Relaxed surfaces of GeAs2O7 (P21)

Miller indices refer to the conventional cell with roughly a = 4.8 Å, b = 8.0 Å, c = 7.0 Å, beta = 106.6°. A slab's termination, or an adsorbate's site, needn't be the most stable one. Unless it was free, the lattice is the bulk crystal's, which may come from another functional.

A (010) slab (16 As, 8 Ge and 56 O atoms), relaxed in r2SCAN+rVV10 with the first 36 atoms held:
80
Lattice="7.1423 0 0 2.6953 9.2694 0 0 0 29.468" pbc="T T F"
O 6.22 2.749 11.725
O 7.568 7.383 11.725
O 3.992 4.167 12.073
O 5.34 8.802 12.073
As 7.649 1.851 12.188
As 8.997 6.485 12.188
O 1.842 2.855 12.306
O 3.19 7.49 12.306
As 5.318 3.633 12.925
As 6.666 8.268 12.925
O 4.842 0.394 13.246
O 6.19 5.029 13.246
O 7.356 1.368 13.759
O 8.704 6.002 13.759
O 5.012 2.713 14.296
O 6.36 7.348 14.296
Ge 5.784 1.018 14.734
Ge 7.132 5.653 14.734
O 7.941 3.97 14.924
O 9.288 8.605 14.924
O 2.27 1.886 15.617
O 3.618 6.521 15.617
O 4.498 0.468 15.965
O 5.845 5.102 15.965
As 0.841 2.784 16.08
As 2.189 7.419 16.08
O 6.648 1.78 16.198
O 7.995 6.414 16.198
As 3.172 1.002 16.817
As 4.52 5.637 16.817
O 3.648 4.24 17.138
O 4.995 8.875 17.138
O 1.134 3.267 17.651
O 2.482 7.902 17.651
O 3.478 1.922 18.188
O 4.825 6.557 18.188
O 1.245 3.609 6.69
O 2.469 8.383 7.164
O 2.816 1.762 7.891
O 4.287 6.408 7.888
O 8.54 5.882 8.023
As 2.636 6.873 8.008
O 7.074 1.728 8.148
As 1.326 2.802 8.057
Ge 6.579 0.161 8.58
O 4.847 0.151 8.847
O 6.374 4.774 8.97
As 3.408 0.946 9.274
As 4.944 5.419 9.264
O 3.656 4.309 9.386
O 5.007 8.95 9.419
O 2.642 7.969 9.588
O 1.366 3.101 9.732
O 4.839 6.543 10.548
O 3.661 1.926 10.594
Ge 2.746 3.634 10.827
Ge 4.12 8.187 10.869
O 0.47 0.615 11.036
O 1.87 5.301 11.029
Ge 2.657 3.574 18.643
Ge 4.104 8.258 18.633
O 2.065 5.349 18.809
O 0.667 0.634 18.886
O 7.723 7.474 19.639
O 6.509 4.944 19.712
O 5.495 8.818 19.727
O 6.148 2.143 19.917
O 3.975 3.919 19.963
As 1.976 6.516 19.98
O 1.684 2.948 20.091
O 3.337 7.445 20.182
As 0.732 1.548 20.312
As 5.557 3.642 20.329
As 6.698 8.417 20.804
Ge 6.87 5.553 21.38
O 8.63 5.777 21.488
O 4.748 0.293 21.627
O 0.805 0.923 21.782
O 6.107 7.06 21.777
O 5.967 4.127 21.984
